Relaxed point defects in Co13Pt3 (P-6m2)

Each is one defect in a periodic cell, named by the atoms that it adds and removes. Nearby atoms may have rearranged, and its site needn't be the most stable one. Unless it was free, the lattice is the bulk crystal's, which may come from another functional.

One interstitial Ne atom (Co52NePt12, net moment 103 μB), relaxed in r2SCAN with the lattice free:
65
Lattice="5.1591 -0.0067 8.3704 5.1591 0.0067 -8.3704 -5.1591 8.9232 -0.0071" pbc="T T T"
Co 5.161 1.485 -6.363
Co 3.834 3.763 -6.362
Co 2.57 5.933 -6.321
Co 1.256 8.215 -6.348
Co 3.897 0.774 -4.351
Co 6.425 0.774 -4.351
Co 0.002 7.415 -4.397
Pt 5.161 3.007 -4.228
Co 2.573 3.086 -4.199
Co 1.333 5.204 -4.241
Co 3.781 5.196 -4.204
Pt 2.556 7.484 -4.191
Ne 0.002 8.856 -2.493
Co 3.752 3.802 -2.158
Co 6.57 3.802 -2.158
Co 2.58 5.806 -2.165
Co 4.007 8.275 -2.155
Pt 2.618 1.477 -2.136
Pt 7.704 1.477 -2.136
Co 1.308 3.741 -2.129
Pt 0.002 5.99 -2.123
Pt 5.161 5.966 -2.113
Co 5.161 2.011 -1.815
Co -1.77 7.91 -1.735
Co 1.774 7.91 -1.735
Co 5.161 4.332 -0.089
Co -3.739 6.769 -0.077
Co 3.743 6.769 -0.077
Co 0.002 0.022 -0.006
Co -1.242 2.278 -0.038
Co 1.246 2.278 -0.038
Co 3.837 2.276 0.023
Co 6.485 2.276 0.023
Co 0.002 4.416 -0.021
Co -2.572 4.471 -0.005
Co 2.576 4.471 -0.005
Co 2.52 0.046 0.058
Co 7.802 0.046 0.058
Co -1.29 6.627 0.069
Co 1.294 6.627 0.069
Co 0.002 8.918 0.09
Pt 5.161 5.942 1.911
Co 5.161 1.466 2.005
Co 1.329 3.756 2.008
Co 3.834 3.772 2.013
Co 6.488 3.772 2.013
Co 2.593 5.926 2.049
Co -1.265 8.207 2.038
Co 1.268 8.207 2.038
Co 3.907 8.208 2.022
Pt 2.6 1.535 2.09
Pt 7.722 1.535 2.09
Pt 0.002 5.941 2.135
Pt 5.161 2.996 4.117
Co 3.83 5.197 4.129
Co 3.95 0.729 4.16
Co 6.372 0.729 4.16
Co 2.589 3.079 4.172
Co 1.382 5.189 4.166
Co 0.002 7.535 4.154
Pt 2.607 7.477 4.18
Co 5.161 1.499 6.248
Co 3.855 3.735 6.242
Co 2.583 5.799 6.205
Co 1.156 8.268 6.216
